Relaxed structures from a DFT study of interstitial O at the coincidence interface of Si-terminated CoSi2(111) with two sheets of graphene

They can include metastable forms and reference structures, such as a clean host or a free molecule. Learned potentials proposed many of the starting structures, and made any amorphous part.

A periodic cell (Co32OSi64), relaxed in r2SCAN+rVV10:
97
Lattice="10.6141 0 0 0 10.6141 0 0 0 10.6141" pbc="T T T"
Co 2.663 2.638 0.009
Co 7.968 2.637 0.009
Co 0.007 5.288 0.016
Co 2.656 7.956 0.021
Co 7.975 7.956 0.022
Co 0.009 10.607 0.016
Co 5.316 10.61 0.02
Si 1.342 1.31 1.334
Si 3.981 1.314 1.337
Si 6.652 1.309 1.334
Si 9.291 1.314 1.336
Si 1.333 3.961 1.333
Si 3.995 3.961 1.326
Si 6.638 3.965 1.33
Si 9.299 3.955 1.33
Si 1.334 6.615 1.332
Si 3.986 6.622 1.337
Si 6.647 6.615 1.333
Si 9.299 6.622 1.337
Si 1.334 9.283 1.34
Si 3.995 9.272 1.34
Si 6.637 9.277 1.344
Si 9.3 9.277 1.337
Co 2.657 5.282 2.648
Co 7.978 5.282 2.648
Co 0.01 2.631 2.654
Co 5.317 2.627 2.65
Co 0.012 7.949 2.653
Co 5.317 7.942 2.674
Co 2.665 10.6 2.66
Co 7.97 10.6 2.66
Si 1.335 1.311 3.982
Si 3.996 1.303 3.985
Si 6.638 1.306 3.987
Si 9.3 1.306 3.978
Si 3.988 3.948 3.971
Si 6.647 3.944 3.968
Si 1.339 3.952 3.976
Si 9.295 3.956 3.979
Si 1.326 6.617 3.972
Si 3.954 6.611 3.951
Si 6.681 6.615 3.95
Si 9.31 6.613 3.967
Si 1.328 9.28 3.979
Si 3.984 9.276 3.989
Si 6.65 9.271 3.986
Si 9.307 9.282 3.982
Co 5.319 5.225 5.247
Co 2.659 2.627 5.305
Co 7.977 2.624 5.305
Co 0.011 5.274 5.299
Co 2.64 7.955 5.309
Co 7.994 7.953 5.307
Co 0.01 10.609 5.311
Co 5.316 10.587 5.319
Si 1.334 1.311 6.639
Si 3.986 1.314 6.644
Si 6.647 1.309 6.64
Si 9.299 1.313 6.645
Si 1.326 3.947 6.642
Si 3.956 3.927 6.636
Si 6.678 3.927 6.635
Si 9.308 3.943 6.637
Si 1.249 6.617 6.641
O 5.316 6.628 6.633
Si 6.964 6.61 6.632
Si 9.384 6.62 6.644
Si 1.324 9.295 6.647
Si 3.953 9.312 6.648
Si 6.679 9.311 6.648
Si 9.308 9.29 6.642
Si 3.669 6.628 6.651
Co 2.655 0 7.98
Co 0.009 2.63 7.973
Co 5.317 2.65 7.965
Co 2.64 5.284 7.977
Co 7.991 5.283 7.975
Co 0.008 7.963 7.985
Co 5.314 8.014 8.036
Co 7.975 10.611 7.979
Si 1.333 1.318 9.306
Si 3.995 1.317 9.297
Si 6.637 1.32 9.299
Si 9.298 1.312 9.302
Si 1.326 3.955 9.302
Si 3.983 3.966 9.298
Si 6.649 3.962 9.295
Si 9.305 3.958 9.305
Si 1.324 6.625 9.316
Si 3.954 6.623 9.333
Si 6.677 6.628 9.332
Si 9.306 6.62 9.311
Si 1.338 9.281 9.305
Si 3.986 9.294 9.316
Si 6.645 9.29 9.313
Si 9.294 9.285 9.308
Co 5.316 5.295 10.611

A periodic cell (Co32OSi64), relaxed in r2SCAN+rVV10:
97
Lattice="10.6141 0 0 0 10.6141 0 0 0 10.6141" pbc="T T T"
Co 2.663 2.616 0.014
Co 7.957 2.619 0.015
Co 5.311 5.249 0.008
Co 0.005 5.269 0.001
Co 2.68 7.902 0.011
Co 7.942 7.904 0.012
Co 5.31 10.582 0.02
Co 0.002 0.018 0.072
Si 1.334 1.294 1.348
Si 3.982 1.29 1.344
Si 6.64 1.286 1.34
Si 1.325 3.939 1.335
Si 3.986 3.931 1.337
Si 6.635 3.937 1.341
Si 9.297 3.936 1.332
Si 1.337 6.581 1.331
Si 3.993 6.577 1.34
Si 6.628 6.575 1.337
Si 9.285 6.585 1.333
Si 3.994 9.239 1.347
Si 9.288 1.299 1.351
Si 1.366 9.246 1.368
Si 6.626 9.244 1.352
Si 9.255 9.242 1.369
Co 0.004 7.914 2.646
Co 0.004 2.615 2.669
Co 5.311 2.612 2.666
Co 2.656 5.256 2.659
Co 7.965 5.257 2.659
Co 5.309 7.908 2.665
Co 2.663 10.575 2.671
Co 7.958 10.575 2.671
Si 1.325 1.282 3.993
Si 3.988 1.282 3.986
Si 6.636 1.288 3.989
Si 9.297 1.277 3.99
Si 1.34 3.928 3.983
Si 3.979 3.932 3.985
Si 6.644 3.929 3.984
Si 9.283 3.933 3.986
Si 1.326 6.584 3.979
Si 3.987 6.574 3.979
Si 6.635 6.58 3.982
Si 9.298 6.58 3.975
Si 1.335 9.234 3.982
Si 3.987 9.241 3.987
Si 6.636 9.234 3.982
Si 9.288 9.241 3.987
Co 2.658 2.604 5.31
Co 7.967 2.605 5.31
Co 0.005 5.246 5.3
Co 5.312 5.25 5.303
Co 2.666 7.9 5.297
Co 7.96 7.901 5.297
Co 0.005 10.561 5.323
Co 5.314 10.568 5.303
Si 1.338 1.276 6.635
Si 3.995 1.287 6.632
Si 6.63 1.284 6.628
Si 9.286 1.281 6.638
Si 1.326 3.925 6.637
Si 3.988 3.925 6.628
Si 6.637 3.93 6.632
Si 9.298 3.922 6.634
Si 1.335 6.562 6.617
Si 3.983 6.575 6.629
Si 6.641 6.571 6.625
Si 9.29 6.567 6.62
Si 1.368 9.233 6.6
Si 3.998 9.232 6.617
Si 6.629 9.236 6.622
Si 9.257 9.229 6.601
Co 0.007 7.843 7.896
Co 5.313 7.894 7.949
Co 0.004 2.592 7.968
Co 5.312 2.613 7.961
Co 2.666 5.242 7.954
Co 7.961 5.245 7.954
Co 2.682 10.572 7.957
Co 7.943 10.573 7.958
Si 1.366 1.316 9.298
Si 3.995 1.295 9.292
Si 6.627 1.3 9.297
Si 9.256 1.317 9.298
Si 1.335 3.928 9.289
Si 3.987 3.932 9.294
Si 6.637 3.93 9.289
Si 9.288 3.934 9.293
Si 1.367 6.545 9.285
Si 9.257 6.546 9.285
Si 3.996 6.562 9.286
Si 6.628 6.566 9.291
O 0.005 9.238 9.29
Si 1.652 9.228 9.281
Si 4.072 9.239 9.293
Si 6.551 9.236 9.29
Si 8.971 9.248 9.303

A periodic cell (C84Co36Si72), relaxed in r2SCAN+rVV10 with the first 69 atoms held:
192
Lattice="5.6295 9.7506 0 -11.259 0 0 0 0 20.6422" pbc="T T T"
C -9.938 0.454 15.361
C -2.432 0.453 15.366
C -4.844 0.918 15.366
C -1.091 0.918 15.361
C -7.257 1.382 15.364
C -3.504 1.382 15.369
C -9.669 1.847 15.358
C -5.916 1.847 15.364
C -8.33 2.31 15.364
C -0.823 2.311 15.358
C -3.235 2.775 15.366
C 0.518 2.775 15.361
C -5.648 3.239 15.358
C -1.894 3.239 15.364
C -8.061 3.704 15.366
C -4.308 3.704 15.361
C -6.72 4.168 15.361
C 0.786 4.168 15.366
C -1.627 4.632 15.364
C 2.126 4.632 15.369
C -4.04 5.097 15.358
C -0.287 5.098 15.364
C -6.453 5.561 15.358
C -2.7 5.56 15.364
C -5.112 6.025 15.361
C 2.394 6.025 15.366
C -0.019 6.489 15.358
C 3.735 6.489 15.364
C -2.432 6.954 15.366
C 1.321 6.954 15.361
C -4.844 7.419 15.366
C -1.091 7.418 15.361
C -3.504 7.883 15.369
C 4.002 7.883 15.364
C -5.916 8.348 15.364
C 1.59 8.347 15.358
C -0.823 8.811 15.358
C 2.929 8.811 15.364
C -3.235 9.275 15.366
C 0.518 9.275 15.361
C -1.894 9.74 15.364
C 5.611 9.74 15.358
Si -9.134 0.296 18.769
Si -5.378 0.3 18.769
Si -1.629 0.3 18.769
Si -3.504 3.547 18.769
Si 0.252 3.55 18.769
Si -7.258 3.551 18.769
Si -5.378 6.8 18.769
Si -1.629 6.801 18.769
Si 2.125 6.797 18.769
Co -9.133 2.464 19.424
Co -5.382 2.466 19.424
Co -1.626 2.467 19.424
Co -7.255 5.717 19.424
Co -3.503 5.714 19.424
Co 0.248 5.716 19.424
Co -5.382 8.966 19.424
Co -1.626 8.967 19.424
Co 2.126 8.964 19.424
Si -7.257 1.382 20.189
Si -3.504 1.382 20.186
Si 0.249 1.382 20.189
Si -5.38 4.632 20.189
Si -1.627 4.632 20.189
Si 2.126 4.632 20.186
Si -3.504 7.883 20.186
Si 0.249 7.883 20.189
Si 4.002 7.883 20.189
Si -9.134 2.464 1.067
Si -5.382 2.464 1.067
Si -1.628 2.464 1.067
Si -7.258 5.714 1.067
Si -3.505 5.714 1.067
Si 0.248 5.714 1.067
Si -5.382 8.964 1.067
Si -1.628 8.965 1.067
Si 2.125 8.964 1.067
Co -7.257 1.381 1.845
Co -3.504 1.381 1.843
Co 0.249 1.381 1.844
Co -5.381 4.631 1.844
Co -1.628 4.631 1.845
Co 2.125 4.631 1.843
Co -3.504 7.881 1.843
Co 0.249 7.881 1.844
Co 4.002 7.881 1.845
Si -9.134 0.297 2.577
Si -5.38 0.298 2.577
Si -1.628 0.298 2.577
Si -7.257 3.548 2.577
Si -3.504 3.547 2.577
Si 0.249 3.548 2.577
Si -5.38 6.798 2.577
Si -1.628 6.798 2.577
Si 2.125 6.798 2.577
Si -7.27 1.369 4.146
Si -3.517 1.369 4.144
Si 0.236 1.369 4.146
Si -5.394 4.62 4.146
Si -1.641 4.619 4.146
Si 2.112 4.62 4.145
Si -3.517 7.87 4.145
Si 0.236 7.87 4.146
Si 3.989 7.87 4.146
Co -9.147 0.286 4.879
Co -5.394 0.286 4.879
Co -1.641 0.286 4.878
Co -7.27 3.536 4.879
Co -3.517 3.536 4.879
Co 0.236 3.536 4.879
Co -5.393 6.787 4.878
Co -1.641 6.786 4.879
Co 2.113 6.786 4.879
Si -9.146 2.453 5.652
Si -5.393 2.453 5.652
Si -1.64 2.453 5.651
Si -7.269 5.703 5.652
Si -3.517 5.703 5.652
Si 0.237 5.704 5.652
Si -5.393 8.954 5.652
Si -1.64 8.953 5.652
Si 2.113 8.954 5.652
Si -9.146 0.285 7.18
Si -5.394 0.285 7.18
Si -1.641 0.284 7.18
Si -7.27 3.535 7.18
Si -3.517 3.535 7.18
Si 0.236 3.536 7.18
Si -5.394 6.786 7.18
Si -1.641 6.785 7.18
Si 2.113 6.785 7.18
Co -9.147 2.451 7.936
Co -5.395 2.451 7.936
Co -1.641 2.451 7.935
Co -7.27 5.701 7.935
Co -3.518 5.701 7.936
Co 0.235 5.701 7.936
Co -5.394 8.951 7.936
Co -1.641 8.951 7.935
Co 2.112 8.951 7.936
Si -7.271 1.367 8.591
Si -3.518 1.368 8.583
Si 0.235 1.367 8.585
Si -5.395 4.618 8.585
Si -1.642 4.617 8.591
Si 2.111 4.618 8.583
Si -3.518 7.868 8.583
Si 0.235 7.868 8.585
Si 3.988 7.867 8.591
C -6.194 0.359 11.997
C -2.441 0.36 12
C -8.607 0.824 11.997
C -4.854 0.823 11.999
C -7.266 1.288 11.993
C 0.24 1.288 12.004
C -9.678 1.752 12.003
C -2.173 1.753 12.001
C -4.586 2.217 12.001
C -0.833 2.217 12.003
C -6.998 2.682 11.998
C -3.245 2.681 11.999
C -9.41 3.145 12.001
C -5.658 3.145 12.004
C -8.07 3.61 12
C -0.564 3.609 11.998
C -2.978 4.074 11.998
C 0.776 4.074 11.999
C -5.39 4.538 12.004
C -1.637 4.538 11.993
C -7.802 5.003 12.001
C -4.049 5.003 12.003
C -6.462 5.467 12.003
C 1.043 5.467 12.001
C -1.368 5.932 11.998
C 2.384 5.931 11.999
C -3.781 6.395 12.001
C -0.028 6.395 12.004
C -6.194 6.859 11.998
C -2.441 6.86 12
C -4.854 7.324 11.999
C 2.652 7.324 11.997
C 0.24 7.788 12.004
C 3.993 7.788 11.993
C -2.173 8.253 12.001
C 1.581 8.253 12.002
C -4.586 8.717 12.001
C -0.833 8.717 12.003
C -3.245 9.181 11.999
C 4.261 9.182 11.998
C -5.658 9.645 12.004
C 1.849 9.645 12.001

A periodic cell (C84Co36OSi72), relaxed in r2SCAN+rVV10 with the first 69 atoms held:
193
Lattice="5.6295 9.7506 0 -11.259 0 0 0 0 20.6422" pbc="T T T"
C -9.938 0.454 15.361
C -2.432 0.453 15.366
C -4.844 0.918 15.366
C -1.091 0.918 15.361
C -7.257 1.382 15.364
C -3.504 1.382 15.369
C -9.669 1.847 15.358
C -5.916 1.847 15.364
C -8.33 2.31 15.364
C -0.823 2.311 15.358
C -3.235 2.775 15.366
C 0.517 2.775 15.361
C -5.648 3.239 15.358
C -1.894 3.239 15.364
C -8.061 3.704 15.366
C -4.308 3.704 15.361
C -6.72 4.168 15.361
C 0.786 4.169 15.366
C -1.627 4.632 15.364
C 2.126 4.632 15.369
C -4.04 5.097 15.358
C -0.287 5.098 15.364
C -6.452 5.561 15.358
C -2.7 5.56 15.364
C -5.112 6.025 15.361
C 2.394 6.025 15.366
C -0.019 6.489 15.358
C 3.735 6.489 15.364
C -2.432 6.954 15.366
C 1.321 6.954 15.361
C -4.844 7.419 15.366
C -1.091 7.419 15.361
C -3.504 7.883 15.369
C 4.002 7.883 15.364
C -5.916 8.348 15.364
C 1.59 8.347 15.358
C -0.823 8.812 15.358
C 2.929 8.811 15.364
C -3.236 9.276 15.366
C 0.517 9.275 15.361
C -1.895 9.74 15.364
C 5.611 9.74 15.358
Si -9.134 0.296 18.769
Si -5.378 0.299 18.769
Si -1.629 0.3 18.769
Si -3.504 3.547 18.769
Si 0.252 3.55 18.769
Si -7.258 3.551 18.769
Si -5.378 6.8 18.769
Si -1.629 6.801 18.769
Si 2.125 6.797 18.769
Co -9.133 2.464 19.424
Co -5.382 2.466 19.424
Co -1.626 2.467 19.424
Co -7.255 5.717 19.424
Co -3.503 5.714 19.424
Co 0.248 5.716 19.424
Co -5.382 8.966 19.424
Co -1.626 8.968 19.424
Co 2.126 8.964 19.424
Si -7.257 1.382 20.189
Si -3.504 1.382 20.186
Si 0.249 1.382 20.189
Si -5.38 4.632 20.189
Si -1.627 4.632 20.189
Si 2.126 4.632 20.186
Si -3.504 7.883 20.186
Si 0.249 7.883 20.189
Si 4.002 7.883 20.189
Si -9.132 2.463 1.066
Si -5.384 2.466 1.064
Si -1.626 2.466 1.066
Si -7.257 5.714 1.067
Si -3.507 5.716 1.068
Si 0.248 5.714 1.066
Si -5.38 8.965 1.067
Si -1.63 8.966 1.063
Si 2.126 8.965 1.065
Co -7.256 1.381 1.839
Co -3.503 1.382 1.837
Co 0.25 1.381 1.843
Co -5.383 4.632 1.846
Co -1.628 4.633 1.842
Co 2.127 4.632 1.841
Co -3.506 7.884 1.844
Co 0.249 7.882 1.839
Co 4.004 7.881 1.84
Si -9.132 0.3 2.584
Si -5.38 0.299 2.566
Si -1.627 0.297 2.568
Si -7.259 3.546 2.583
Si -3.505 3.549 2.568
Si 0.25 3.548 2.575
Si -5.381 6.799 2.577
Si -1.628 6.8 2.569
Si 2.127 6.799 2.569
Si -7.269 1.375 4.132
Si -3.51 1.375 4.135
Si 0.242 1.377 4.144
Si -5.4 4.623 4.145
Si -1.634 4.621 4.141
Si 2.113 4.619 4.143
Si -3.518 7.883 4.144
Si 0.239 7.868 4.137
Si 3.993 7.872 4.137
Co -9.142 0.305 4.889
Co -5.39 0.289 4.862
Co -1.634 0.289 4.867
Co -7.279 3.532 4.888
Co -3.513 3.544 4.867
Co 0.241 3.539 4.875
Co -5.394 6.793 4.883
Co -1.641 6.787 4.867
Co 2.118 6.787 4.868
Si -5.388 2.452 5.624
Si -1.635 2.457 5.643
Si -7.267 5.703 5.649
Si -3.515 5.708 5.647
Si 0.241 5.706 5.644
Si -5.387 8.961 5.648
Si -1.632 8.958 5.625
Si 2.121 8.954 5.628
Si -9.156 2.465 5.701
Si -5.347 0.266 7.144
Si -9.128 0.293 7.166
Si -1.642 0.288 7.162
Si -7.26 3.525 7.164
Si -3.513 3.542 7.163
Si 0.249 3.534 7.179
Si -5.393 6.792 7.186
Si -1.638 6.79 7.164
Si 2.115 6.795 7.163
Co -5.391 2.439 7.898
Co -1.645 2.467 7.927
Co -7.264 5.686 7.934
Co -3.512 5.705 7.933
Co 0.225 5.707 7.929
Co 2.135 8.945 7.915
Co -5.373 8.963 7.934
Co -1.623 8.967 7.9
Co -9.177 2.477 8.047
Si 0.155 1.346 8.571
Si -3.511 1.368 8.569
Si -5.377 4.611 8.567
Si -1.651 4.629 8.591
Si 2.097 4.711 8.571
Si -3.498 7.868 8.564
Si 0.244 7.873 8.572
Si 4.004 7.864 8.596
Si -7.153 1.309 8.67
O -8.26 1.958 9.639
C -2.474 0.389 12.014
C -4.887 0.853 12.048
C -2.206 1.782 12.018
C -4.619 2.245 12.046
C -0.866 2.246 12.031
C -3.279 2.71 12.02
C -0.597 3.637 12.024
C -3.011 4.103 12.012
C 0.744 4.101 12.042
C -5.424 4.567 12.038
C -1.67 4.567 12.006
C -7.836 5.03 12.049
C -4.083 5.031 12.019
C -6.496 5.495 12.034
C 1.01 5.495 12.029
C -1.402 5.961 12.014
C 2.351 5.96 12.027
C -3.814 6.424 12.019
C -0.062 6.424 12.022
C -6.227 6.888 12.014
C -2.474 6.889 12.023
C -4.887 7.353 12.02
C 2.618 7.353 12.011
C 0.206 7.817 12.029
C 3.96 7.817 12.006
C 1.547 8.282 12.02
C -4.619 8.746 12.044
C 4.228 9.211 12.013
C 1.815 9.675 12.022
C 5.568 9.674 12.039
C -6.229 0.389 12.079
C -8.64 0.852 12.122
C -7.299 1.316 12.127
C 0.208 1.317 12.056
C -9.711 1.781 12.1
C -7.031 2.71 12.11
C -5.693 3.173 12.068
C 1.816 3.173 12.084
C -8.103 3.638 12.09
C -2.206 8.282 12.053
C -0.867 8.746 12.056
C -3.278 9.212 12.077

A periodic cell (C84Co36OSi72), relaxed in r2SCAN+rVV10 with the first 69 atoms held:
193
Lattice="5.6295 9.7506 0 -11.259 0 0 0 0 20.6422" pbc="T T T"
C -9.938 0.454 15.361
C -2.432 0.453 15.366
C -4.844 0.918 15.366
C -1.091 0.918 15.361
C -7.257 1.382 15.364
C -3.504 1.382 15.369
C -9.669 1.847 15.358
C -5.916 1.847 15.364
C -8.33 2.31 15.364
C -0.823 2.311 15.358
C -3.235 2.775 15.366
C 0.517 2.775 15.361
C -5.648 3.239 15.358
C -1.894 3.239 15.364
C -8.061 3.704 15.366
C -4.308 3.704 15.361
C -6.72 4.168 15.361
C 0.786 4.169 15.366
C -1.627 4.632 15.364
C 2.126 4.632 15.369
C -4.04 5.097 15.358
C -0.287 5.098 15.364
C -6.452 5.561 15.358
C -2.7 5.56 15.364
C -5.112 6.025 15.361
C 2.394 6.025 15.366
C -0.019 6.489 15.358
C 3.735 6.489 15.364
C -2.432 6.954 15.366
C 1.321 6.954 15.361
C -4.844 7.419 15.366
C -1.091 7.419 15.361
C -3.504 7.883 15.369
C 4.002 7.883 15.364
C -5.916 8.348 15.364
C 1.59 8.347 15.358
C -0.823 8.812 15.358
C 2.929 8.811 15.364
C -3.236 9.276 15.366
C 0.517 9.275 15.361
C -1.895 9.74 15.364
C 5.611 9.74 15.358
Si -9.134 0.296 18.769
Si -5.378 0.299 18.769
Si -1.629 0.3 18.769
Si -3.504 3.547 18.769
Si 0.252 3.55 18.769
Si -7.258 3.551 18.769
Si -5.378 6.8 18.769
Si -1.629 6.801 18.769
Si 2.125 6.797 18.769
Co -9.133 2.464 19.424
Co -5.382 2.466 19.424
Co -1.626 2.467 19.424
Co -7.255 5.717 19.424
Co -3.503 5.714 19.424
Co 0.248 5.716 19.424
Co -5.382 8.966 19.424
Co -1.626 8.968 19.424
Co 2.126 8.964 19.424
Si -7.257 1.382 20.189
Si -3.504 1.382 20.186
Si 0.249 1.382 20.189
Si -5.38 4.632 20.189
Si -1.627 4.632 20.189
Si 2.126 4.632 20.186
Si -3.504 7.883 20.186
Si 0.249 7.883 20.189
Si 4.002 7.883 20.189
Si -9.134 2.462 1.066
Si -5.381 2.462 1.067
Si -1.631 2.465 1.068
Si -7.257 5.714 1.065
Si -3.503 5.713 1.066
Si 0.246 5.714 1.063
Si -5.381 8.965 1.066
Si -1.626 8.963 1.066
Si 2.122 8.965 1.064
Co -7.256 1.38 1.843
Co -3.508 1.38 1.844
Co 0.248 1.381 1.841
Co -5.379 4.63 1.84
Co -1.629 4.632 1.845
Co 2.125 4.631 1.837
Co -3.503 7.88 1.841
Co 0.249 7.88 1.838
Co 4.002 7.881 1.839
Si -9.133 0.296 2.574
Si -5.382 0.294 2.583
Si -1.629 0.297 2.569
Si -7.256 3.548 2.569
Si -3.505 3.547 2.577
Si 0.249 3.548 2.568
Si -5.38 6.796 2.568
Si -1.626 6.799 2.583
Si 2.125 6.797 2.566
Si -7.27 1.365 4.144
Si -3.524 1.368 4.144
Si 0.241 1.366 4.141
Si -5.39 4.618 4.138
Si -1.642 4.628 4.145
Si 2.115 4.614 4.135
Si -3.512 7.873 4.143
Si 0.237 7.871 4.132
Si 3.995 7.872 4.136
Co -9.142 0.284 4.874
Co -5.403 0.278 4.888
Co -1.638 0.29 4.867
Co -7.265 3.533 4.868
Co -3.518 3.537 4.882
Co 0.235 3.532 4.867
Co -5.388 6.785 4.867
Co -1.637 6.8 4.887
Co 2.116 6.785 4.861
Si -5.391 2.448 5.649
Si -9.142 2.451 5.644
Si -1.638 2.453 5.647
Si -7.262 5.7 5.628
Si -3.511 5.706 5.648
Si 0.244 5.703 5.623
Si 2.117 8.948 5.624
Si -5.389 8.953 5.643
Si -1.65 8.96 5.699
Si 2.159 6.76 7.143
Si -9.134 0.278 7.177
Si -5.384 0.269 7.165
Si -1.638 0.285 7.163
Si -7.268 3.539 7.162
Si -3.515 3.535 7.186
Si 0.237 3.534 7.163
Si -5.396 6.783 7.162
Si -1.623 6.784 7.164
Co -9.158 2.449 7.929
Co -5.388 2.431 7.936
Co -1.635 2.448 7.934
Co -7.248 5.689 7.916
Co -3.498 5.706 7.934
Co 0.253 5.711 7.896
Co 2.113 8.933 7.898
Co -5.398 8.963 7.928
Co -1.673 8.969 8.042
Si -3.501 1.354 8.566
Si 0.224 1.374 8.583
Si -7.285 1.454 8.574
Si -5.379 4.609 8.589
Si -1.621 4.612 8.571
Si 2.119 4.617 8.57
Si -3.599 7.838 8.567
Si 3.993 7.863 8.578
Si 0.355 7.799 8.668
O -0.763 8.435 9.633
C -0.05 0.018 12.02
C -2.463 0.483 12.024
C 0.218 1.411 12.019
C -9.7 1.875 12.027
C -2.195 1.876 12.016
C -4.608 2.339 12.031
C -0.855 2.34 12.014
C -7.019 2.804 12.029
C -3.267 2.804 12.016
C -5.679 3.268 12.027
C 1.827 3.268 12.02
C -8.091 3.732 12.019
C -0.586 3.733 12.018
C -2.999 4.198 12.017
C 0.754 4.197 12.024
C -5.411 4.661 12.018
C -1.658 4.663 12.024
C -7.824 5.126 12.019
C -4.07 5.126 12.024
C -6.484 5.59 12.018
C 1.022 5.591 12.048
C 2.363 6.054 12.037
C -3.802 6.519 12.04
C -6.215 6.982 12.015
C -4.875 7.447 12.029
C 2.629 7.447 12.042
C 3.97 7.911 12.016
C -4.607 8.84 12.036
C 4.239 9.305 12.016
C -3.804 0.018 12.057
C -6.216 0.48 12.101
C -8.629 0.947 12.05
C -4.876 0.946 12.064
C -7.287 1.41 12.056
C -1.39 6.056 12.064
C -0.05 6.52 12.09
C -2.462 6.985 12.075
C 0.218 7.912 12.137
C -2.194 8.377 12.114
C 1.557 8.375 12.084
C -0.854 8.841 12.149
C -3.266 9.304 12.067

A periodic cell (C84Co36OSi72), relaxed in r2SCAN+rVV10 with the first 69 atoms held:
193
Lattice="5.6295 9.7506 0 -11.259 0 0 0 0 20.6422" pbc="T T T"
C -9.938 0.454 15.361
C -2.432 0.453 15.366
C -4.844 0.918 15.366
C -1.091 0.918 15.361
C -7.257 1.382 15.364
C -3.504 1.382 15.369
C -9.669 1.847 15.358
C -5.916 1.847 15.364
C -8.33 2.31 15.364
C -0.823 2.311 15.358
C -3.235 2.775 15.366
C 0.517 2.775 15.361
C -5.648 3.239 15.358
C -1.894 3.239 15.364
C -8.061 3.704 15.366
C -4.308 3.704 15.361
C -6.72 4.168 15.361
C 0.786 4.169 15.366
C -1.627 4.632 15.364
C 2.126 4.632 15.369
C -4.04 5.097 15.358
C -0.287 5.098 15.364
C -6.452 5.561 15.358
C -2.7 5.56 15.364
C -5.112 6.025 15.361
C 2.394 6.025 15.366
C -0.019 6.489 15.358
C 3.735 6.489 15.364
C -2.432 6.954 15.366
C 1.321 6.954 15.361
C -4.844 7.419 15.366
C -1.091 7.419 15.361
C -3.504 7.883 15.369
C 4.002 7.883 15.364
C -5.916 8.348 15.364
C 1.59 8.347 15.358
C -0.823 8.812 15.358
C 2.929 8.811 15.364
C -3.236 9.276 15.366
C 0.517 9.275 15.361
C -1.895 9.74 15.364
C 5.611 9.74 15.358
Si -9.134 0.296 18.769
Si -5.378 0.299 18.769
Si -1.629 0.3 18.769
Si -3.504 3.547 18.769
Si 0.252 3.55 18.769
Si -7.258 3.551 18.769
Si -5.378 6.8 18.769
Si -1.629 6.801 18.769
Si 2.125 6.797 18.769
Co -9.133 2.464 19.424
Co -5.382 2.466 19.424
Co -1.626 2.467 19.424
Co -7.255 5.717 19.424
Co -3.503 5.714 19.424
Co 0.248 5.716 19.424
Co -5.382 8.966 19.424
Co -1.626 8.968 19.424
Co 2.126 8.964 19.424
Si -7.257 1.382 20.189
Si -3.504 1.382 20.186
Si 0.249 1.382 20.189
Si -5.38 4.632 20.189
Si -1.627 4.632 20.189
Si 2.126 4.632 20.186
Si -3.504 7.883 20.186
Si 0.249 7.883 20.189
Si 4.002 7.883 20.189
Si -9.134 2.461 1.067
Si -5.385 2.464 1.068
Si -1.628 2.462 1.066
Si -7.256 5.713 1.066
Si -3.507 5.714 1.063
Si 0.249 5.713 1.065
Si -5.38 8.962 1.066
Si -1.63 8.965 1.064
Si 2.126 8.964 1.066
Co -7.261 1.38 1.846
Co -3.505 1.381 1.839
Co 0.25 1.379 1.843
Co -5.383 4.632 1.845
Co -1.628 4.63 1.839
Co 2.127 4.629 1.837
Co -3.504 7.879 1.836
Co 0.249 7.881 1.839
Co 4.003 7.879 1.843
Si -9.136 0.293 2.583
Si -5.382 0.297 2.569
Si -1.628 0.296 2.574
Si -7.258 3.547 2.576
Si -3.505 3.547 2.568
Si 0.251 3.547 2.569
Si -5.379 6.799 2.582
Si -1.628 6.797 2.566
Si 2.126 6.795 2.568
Si -7.278 1.367 4.145
Si -3.513 1.366 4.139
Si 0.236 1.364 4.144
Si -5.395 4.627 4.145
Si -1.638 4.613 4.136
Si 2.116 4.617 4.136
Si -3.517 7.87 4.13
Si 0.241 7.871 4.136
Si 3.993 7.872 4.144
Co -9.156 0.276 4.888
Co -5.392 0.289 4.867
Co -1.638 0.284 4.873
Co -7.272 3.537 4.881
Co -3.518 3.531 4.867
Co 0.241 3.532 4.867
Co -5.39 6.8 4.886
Co -1.638 6.784 4.861
Co 2.117 6.784 4.866
Si -9.145 2.447 5.648
Si -1.637 2.45 5.643
Si -5.392 2.453 5.647
Si -7.265 5.705 5.647
Si -3.51 5.703 5.624
Si 0.243 5.699 5.628
Si -1.637 8.947 5.626
Si 2.116 8.952 5.643
Si -5.404 8.96 5.698
Si -1.596 6.759 7.143
Si -9.137 0.268 7.165
Si -5.394 0.284 7.164
Si -1.63 0.277 7.176
Si -7.27 3.533 7.184
Si -3.516 3.533 7.163
Si 0.236 3.538 7.161
Si -5.376 6.784 7.163
Si 2.109 6.781 7.16
Co -9.143 2.43 7.934
Co -5.39 2.447 7.933
Co -1.653 2.449 7.929
Co -7.251 5.705 7.932
Co -3.501 5.71 7.898
Co 0.257 5.688 7.915
Co -1.642 8.932 7.901
Co 2.106 8.961 7.928
Co -5.428 8.969 8.039
Si -7.256 1.354 8.574
Si -3.53 1.373 8.582
Si 0.22 1.453 8.569
Si -5.375 4.611 8.565
Si -1.635 4.616 8.577
Si 2.126 4.608 8.587
Si 3.903 7.835 8.57
Si 0.238 7.861 8.571
Si -3.398 7.797 8.678
O -4.523 8.439 9.632
C -6.207 0.42 12.027
C -2.453 0.42 12.027
C -4.867 0.884 12.012
C -7.28 1.348 12.031
C -2.186 1.814 12.02
C -4.6 2.278 12.011
C -0.846 2.277 12.029
C -7.012 2.742 12.017
C -3.259 2.742 12.009
C -5.672 3.206 12.018
C 1.835 3.206 12.023
C -8.084 3.671 12.018
C -0.578 3.67 12.011
C -2.992 4.136 12.017
C 0.762 4.134 12.012
C -5.404 4.599 12.037
C -1.651 4.599 12.011
C -7.815 5.065 12.022
C -4.063 5.065 12.046
C -6.475 5.529 12.047
C 1.03 5.528 12.01
C -1.383 5.993 12.025
C 2.371 5.993 12.017
C -0.042 6.456 12.018
C 2.639 7.386 12.024
C 0.226 7.85 12.022
C 1.567 8.314 12.019
C -0.847 8.778 12.041
C 1.836 9.706 12.016
C -8.621 0.884 12.072
C 0.227 1.348 12.064
C -9.692 1.813 12.056
C -3.796 6.457 12.089
C -6.206 6.921 12.083
C -2.456 6.922 12.064
C -4.867 7.385 12.134
C 3.98 7.849 12.054
C -2.188 8.316 12.079
C -3.26 9.243 12.122
C 4.25 9.243 12.062
C 5.589 9.705 12.106
C -4.599 8.778 12.155
